Relaxed surfaces of Ni3Pt4 (Immm)

Miller indices refer to the conventional cell with roughly a = 19.1 Å, b = 2.7 Å, c = 3.6 Å. A slab's termination, or an adsorbate's site, needn't be the most stable one. Unless it was free, the lattice is the bulk crystal's, which may come from another functional.

A (011) slab (15 Ni and 20 Pt atoms, net moment 22.4 μB), relaxed in r2SCAN:
35
Lattice="4.5298 0 0 -2.2649 9.5888 0 0 0 22.9147" pbc="T T F"
Pt 2.287 1.352 7.143
Ni -0.037 2.74 7.131
Pt 2.241 4.045 7.094
Pt -0.024 5.544 7.094
Ni 2.228 6.849 7.131
Pt 0.023 8.237 7.143
Ni 4.493 0 7.158
Ni 2.9 0 9.257
Pt 0.636 1.336 9.32
Ni 2.892 2.7 9.258
Pt 0.609 4.016 9.292
Pt 2.873 5.572 9.292
Ni 0.627 6.889 9.258
Pt -1.628 8.253 9.32
Ni 1.273 0 11.457
Pt 3.537 1.337 11.457
Ni 1.273 2.712 11.457
Pt 3.537 4.007 11.457
Pt 1.273 5.582 11.457
Ni -0.992 6.877 11.457
Pt 1.273 8.252 11.457
Pt 1.909 1.336 13.595
Pt 1.936 4.016 13.623
Pt -0.328 5.572 13.623
Pt -0.356 8.253 13.595
Ni 4.175 0 13.658
Ni -0.346 2.7 13.657
Ni 1.918 6.889 13.657
Ni 2.582 0 15.756
Pt 0.258 1.352 15.772
Ni 2.582 2.74 15.783
Pt 0.304 4.045 15.821
Pt 2.569 5.544 15.821
Ni 0.317 6.849 15.783
Pt 2.522 8.237 15.772

A (701) slab (15 Ni and 20 Pt atoms, net moment 22.6 μB), relaxed in r2SCAN:
35
Lattice="2.7161 0 0 1.3581 15.9038 0 0 0 23.1143" pbc="T T F"
Pt 1.358 7.682 7.124
Pt 2.716 0.855 7.216
Ni 1.358 3.066 7.23
Pt 2.716 5.3 7.205
Ni 2.716 9.889 7.194
Pt 1.358 12.256 7.208
Ni 2.716 14.446 7.199
Ni 1.358 1.475 9.313
Pt 1.358 10.558 9.32
Ni 2.716 12.827 9.326
Pt 1.358 15.107 9.349
Pt 2.716 3.761 9.406
Ni 1.358 5.968 9.429
Pt 2.716 8.165 9.467
Pt 2.716 2.068 11.459
Pt 1.358 13.484 11.455
Ni 2.716 15.735 11.532
Ni 1.358 4.341 11.557
Ni 1.358 8.851 11.582
Pt 2.716 6.614 11.655
Pt 2.716 11.102 11.659
Pt 2.716 0.517 13.647
Ni 1.358 2.714 13.685
Pt 2.716 4.921 13.708
Ni 1.358 7.207 13.802
Pt 2.716 9.479 13.765
Ni 1.358 11.759 13.788
Pt 2.716 14.027 13.794
Pt 2.716 3.382 15.909
Ni 1.358 5.616 15.884
Pt 2.716 7.827 15.898
Ni 1.358 10.139 15.915
Pt 2.716 12.33 15.906
Ni 1.358 14.697 15.92
Pt 1.358 1 15.99

A (501) slab (24 Ni and 32 Pt atoms, net moment 35.5 μB), relaxed in r2SCAN:
56
Lattice="5.4323 0 0 1.3581 13.1939 0 0 0 24.7584" pbc="T T F"
Ni 5.431 0.183 7.241
Pt 1.367 2.326 7.593
Pt 4.06 2.328 7.596
Ni 2.717 4.45 7.932
Ni 5.43 4.452 7.921
Pt 1.355 6.631 8.243
Pt 4.076 6.631 8.241
Pt 2.712 8.981 8.565
Pt 5.435 8.982 8.57
Ni 1.357 11.16 8.931
Ni 4.072 11.116 8.963
Pt 1.384 0.161 9.248
Pt 4.052 0.155 9.255
Ni 2.715 2.454 9.746
Ni 5.43 2.454 9.734
Pt 1.358 4.748 10.178
Pt 4.073 4.748 10.177
Ni 2.714 6.937 10.53
Ni 5.436 6.935 10.533
Pt 1.359 9.133 10.938
Pt 4.074 9.121 10.938
Pt 2.716 11.548 11.191
Pt 5.433 11.544 11.206
Ni 2.716 0.547 11.582
Ni 5.432 0.542 11.579
Pt 1.356 2.742 11.931
Pt 4.074 2.743 11.932
Ni 2.716 4.982 12.379
Ni 5.432 4.978 12.379
Pt 1.36 7.219 12.827
Pt 4.074 7.217 12.826
Ni 2.717 9.418 13.179
Ni 5.432 9.413 13.176
Pt 1.358 11.606 13.567
Pt 4.073 11.61 13.553
Pt 1.357 0.827 13.82
Pt 4.074 0.839 13.821
Ni 2.713 3.025 14.226
Ni 5.435 3.023 14.228
Pt 1.358 5.212 14.58
Pt 4.075 5.213 14.581
Ni 2.718 7.506 15.024
Ni 5.434 7.506 15.012
Pt 1.332 9.8 15.51
Pt 4.097 9.805 15.504
Ni 2.717 11.994 15.828
Ni 5.434 12.038 15.796
Pt 2.713 0.978 16.189
Pt 5.436 0.979 16.193
Pt 1.361 3.33 16.515
Pt 4.072 3.329 16.517
Ni 2.718 5.508 16.837
Ni 5.432 5.51 16.827
Pt 1.349 7.635 17.165
Pt 4.088 7.632 17.163
Ni 2.718 9.777 17.518

A (100) slab (12 Ni and 16 Pt atoms, net moment 17.5 μB), relaxed in r2SCAN with the first 14 atoms held:
28
Lattice="2.7161 0 0 0 7.2502 0 0 0 33.3976" pbc="T T F"
Ni 0 0 12.495
Ni 0 3.625 12.495
Pt 1.358 1.813 13.817
Pt 1.358 5.438 13.817
Pt 0 0 15.377
Pt 0 3.625 15.377
Ni 1.358 1.813 16.699
Ni 1.358 5.438 16.699
Pt 0 0 18.057
Pt 0 3.625 18.057
Ni 1.358 1.813 19.391
Ni 1.358 5.438 19.391
Pt 0 0 20.725
Pt 0 3.625 20.725
Ni 0 0 7.398
Pt 1.358 1.869 8.463
Pt 1.358 5.382 8.463
Ni 0 0 9.748
Ni 0 3.625 9.801
Pt 1.358 1.822 11.154
Pt 1.358 5.428 11.154
Ni 1.358 1.808 22.102
Ni 1.358 5.443 22.102
Pt 0 0 23.38
Pt 0 3.625 23.465
Pt 1.358 1.838 24.995
Pt 1.358 5.412 24.995
Ni 0 0 26.063
